Relaxed structures: Fm-3m CoSi2(111) on Fm-3m NiSi2(111)

7 cells of CoSi2(111) on 7 of NiSi2(111), with [1-32] along [2-31]; the film is strained by +1.2% and +1.2% in the plane and −0.7% along its normal. The learned potential PET-MAD placed the film on the substrate, for up to three pairs of terminations. DFT then relaxed up to 6 Å on each side of the interface, with the rest of the substrate held and the rest of the film rigid, and the same atoms of each slab alone.

The interface (28 Co, 28 Ni and 112 Si atoms), relaxed in r2SCAN+rVV10:
168
Lattice="-1.9002 9.8737 0 -7.6007 -6.5824 0 0 0 35.84" pbc="T T F"
Si -7.604 -4.384 6.517
Si -5.704 -1.093 6.517
Si -1.903 -1.093 6.517
Si -7.604 2.198 6.517
Si -3.803 2.198 6.517
Si -5.704 5.489 6.517
Si -1.903 5.489 6.517
Ni -5.704 -3.287 7.277
Ni -7.604 0.004 7.277
Ni -3.804 0.004 7.277
Ni -0.004 0.004 7.277
Ni -5.704 3.296 7.277
Ni -1.904 3.296 7.277
Ni -3.804 6.587 7.277
Si -7.604 -2.189 7.998
Si -3.804 -2.189 7.998
Si -5.704 1.102 7.998
Si -1.903 1.102 7.998
Si -7.604 4.393 7.998
Si -3.804 4.393 7.998
Si -1.903 7.684 7.998
Si -5.703 -3.29 9.565
Si -7.603 0.001 9.565
Si -3.803 0.001 9.565
Si -0.003 0.001 9.565
Si -5.703 3.292 9.565
Si -1.903 3.292 9.565
Si -3.803 6.584 9.565
Ni -7.604 -2.193 10.362
Ni -3.803 -2.193 10.362
Ni -5.703 1.099 10.362
Ni -1.903 1.099 10.362
Ni -7.604 4.39 10.362
Ni -3.803 4.39 10.362
Ni -1.903 7.681 10.362
Si -7.603 -4.387 11.111
Si -5.703 -1.096 11.111
Si -1.902 -1.096 11.111
Si -7.603 2.196 11.111
Si -3.802 2.196 11.111
Si -5.703 5.487 11.111
Si -1.902 5.487 11.111
Si -7.605 -2.153 12.681
Si -3.825 -2.207 12.674
Si -5.679 1.098 12.668
Si -1.911 1.089 12.664
Si -7.599 4.394 12.66
Si -3.798 4.373 12.7
Si -1.908 7.674 12.669
Ni -7.61 -4.357 13.379
Ni -1.937 -1.125 13.423
Ni -7.584 2.195 13.377
Ni -5.693 -1.065 13.502
Ni -3.776 2.158 13.492
Ni -5.71 5.461 13.454
Ni -1.91 5.508 13.469
Si -0.004 0.001 14.042
Si -5.71 -3.292 14.181
Si -5.686 3.249 14.222
Si -1.89 3.311 14.23
Si -7.616 0.033 14.251
Si -3.823 6.565 14.259
Si -3.772 -0.019 14.351
Si -7.594 -4.364 15.693
Si -7.583 2.196 15.717
Si -5.683 -1.071 15.843
Si -1.931 -1.138 15.765
Si -5.734 5.432 15.804
Si -1.91 5.546 15.842
Si -3.71 2.117 15.872
Ni -1.903 9.866 16.215
Ni -5.771 -3.281 16.447
Ni -5.634 3.204 16.508
Ni -1.855 3.35 16.514
Ni -7.627 0.113 16.563
Ni -3.871 6.516 16.575
Ni -3.65 -0.086 16.792
Si -7.626 4.296 17.058
Si -7.595 -2.029 17.332
Si -5.604 0.99 17.315
Si -1.551 1.244 17.336
Si -2.098 7.847 17.265
Si -3.929 -2.37 17.378
Si -3.78 4.291 17.37
Si -1.644 3.636 18.934
Si -5.206 2.516 19.05
Si -4.439 6.146 18.969
Si -2.222 -0.104 19.093
Si -6.222 -5.197 19.228
Si -5.673 -1.467 19.19
Si -8.473 0.885 19.164
Co -4.432 0.342 19.415
Co -4.713 -3.385 19.55
Co -7.803 -1.257 19.578
Co -0.863 1.643 19.64
Co -3.739 4.099 19.626
Co -3.113 7.83 19.603
Co -7.278 2.67 19.875
Si -7.028 -3.227 20.432
Si -3.422 -1.736 20.446
Si -3.012 2.016 20.403
Si -5.905 4.461 20.448
Si -2.343 5.771 20.414
Si -6.458 0.598 20.478
Si -1.869 9.546 20.473
Si -4.309 0.301 21.915
Si -4.821 -3.454 21.95
Si -7.812 -1.148 21.956
Si -0.787 1.687 21.97
Si -3.745 4.069 21.958
Si -3.175 7.81 21.959
Si -7.271 2.651 22.088
Co -6.996 -3.183 22.68
Co -3.467 -1.719 22.667
Co -6.46 0.58 22.705
Co -2.969 2.003 22.667
Co -5.913 4.396 22.706
Co -2.375 5.772 22.683
Co -1.856 9.539 22.726
Si -5.646 -1.456 23.442
Si -2.129 -0.012 23.448
Si -1.582 3.72 23.435
Si -4.549 6.11 23.441
Si -6.196 -5.195 23.455
Si -8.637 0.905 23.454
Si -5.111 2.331 23.451
Si -7.005 -3.172 24.999
Si -3.476 -1.762 24.999
Si -6.462 0.589 24.999
Si -2.933 2 24.999
Si -5.919 4.351 24.999
Si -2.39 5.761 24.999
Si -1.847 9.522 24.999
Co -6.191 -5.213 25.74
Co -5.649 -1.451 25.74
Co -2.12 -0.041 25.74
Co -8.635 0.899 25.74
Co -5.106 2.31 25.74
Co -1.577 3.721 25.74
Co -4.563 6.071 25.74
Si -4.834 -3.486 26.489
Si -7.82 -1.135 26.489
Si -4.291 0.276 26.489
Si -0.762 1.686 26.489
Si -7.277 2.627 26.489
Si -3.748 4.037 26.489
Si -3.205 7.798 26.489
Si -6.191 -5.21 28.04
Si -5.648 -1.448 28.04
Si -2.119 -0.038 28.04
Si -8.634 0.903 28.04
Si -5.105 2.313 28.04
Si -1.576 3.724 28.04
Si -4.562 6.075 28.04
Co -4.833 -3.486 28.782
Co -7.819 -1.135 28.782
Co -4.29 0.275 28.782
Co -0.761 1.686 28.782
Co -7.276 2.626 28.782
Co -3.747 4.037 28.782
Co -3.204 7.798 28.782
Si -7.008 -3.173 29.385
Si -3.479 -1.762 29.385
Si -6.465 0.589 29.385
Si -2.936 1.999 29.385
Si -5.922 4.35 29.385
Si -2.393 5.761 29.385
Si -1.85 9.522 29.385

The strained slab of Fm-3m CoSi2(111) alone (28 Co and 56 Si atoms), relaxed in r2SCAN+rVV10:
84
Lattice="-1.9002 9.8737 0 -7.6007 -6.5824 0 0 0 24" pbc="T T F"
Si -6.198 -5.186 6.841
Si -5.655 -1.424 6.84
Si -2.126 -0.014 6.841
Si -8.641 0.926 6.841
Si -5.112 2.337 6.841
Si -1.583 3.747 6.84
Si -4.569 6.098 6.841
Co -4.84 -3.46 7.468
Co -7.826 -1.109 7.468
Co -4.297 0.301 7.468
Co -0.768 1.712 7.468
Co -7.283 2.652 7.468
Co -3.754 4.063 7.468
Co -3.211 7.824 7.468
Si -7.013 -3.15 8.191
Si -3.484 -1.74 8.191
Si -6.47 0.611 8.191
Si -2.941 2.022 8.191
Si -5.927 4.372 8.191
Si -2.398 5.783 8.191
Si -1.855 9.544 8.191
Si -4.825 -3.463 9.74
Si -7.811 -1.112 9.74
Si -4.282 0.299 9.74
Si -0.753 1.709 9.74
Si -7.268 2.65 9.74
Si -3.74 4.06 9.74
Si -3.197 7.822 9.74
Co -7.001 -3.156 10.489
Co -3.472 -1.745 10.489
Co -6.458 0.606 10.489
Co -2.929 2.016 10.489
Co -5.915 4.367 10.489
Co -2.386 5.778 10.489
Co -1.843 9.539 10.489
Si -6.189 -5.197 11.203
Si -5.646 -1.435 11.203
Si -2.117 -0.025 11.203
Si -8.633 0.916 11.203
Si -5.104 2.326 11.203
Si -1.575 3.737 11.203
Si -4.561 6.087 11.203
Si -7.011 -3.15 12.775
Si -3.482 -1.74 12.775
Si -6.468 0.611 12.775
Si -2.939 2.022 12.775
Si -5.925 4.372 12.775
Si -2.396 5.783 12.775
Si -1.853 9.544 12.775
Co -6.198 -5.191 13.516
Co -5.655 -1.429 13.516
Co -2.126 -0.019 13.516
Co -8.641 0.921 13.516
Co -5.112 2.332 13.516
Co -1.583 3.743 13.516
Co -4.569 6.093 13.516
Si -4.84 -3.464 14.266
Si -7.826 -1.113 14.266
Si -4.297 0.298 14.266
Si -0.768 1.708 14.266
Si -7.283 2.649 14.266
Si -3.754 4.059 14.266
Si -3.212 7.82 14.266
Si -6.197 -5.188 15.816
Si -5.654 -1.426 15.816
Si -2.125 -0.016 15.816
Si -8.64 0.925 15.816
Si -5.111 2.335 15.816
Si -1.583 3.746 15.816
Si -4.569 6.097 15.816
Co -4.839 -3.464 16.558
Co -7.825 -1.114 16.558
Co -4.296 0.297 16.558
Co -0.767 1.708 16.558
Co -7.282 2.648 16.558
Co -3.753 4.058 16.558
Co -3.21 7.82 16.558
Si -7.014 -3.151 17.161
Si -3.485 -1.74 17.161
Si -6.471 0.611 17.161
Si -2.942 2.021 17.161
Si -5.928 4.372 17.161
Si -2.399 5.782 17.161
Si -1.856 9.544 17.161
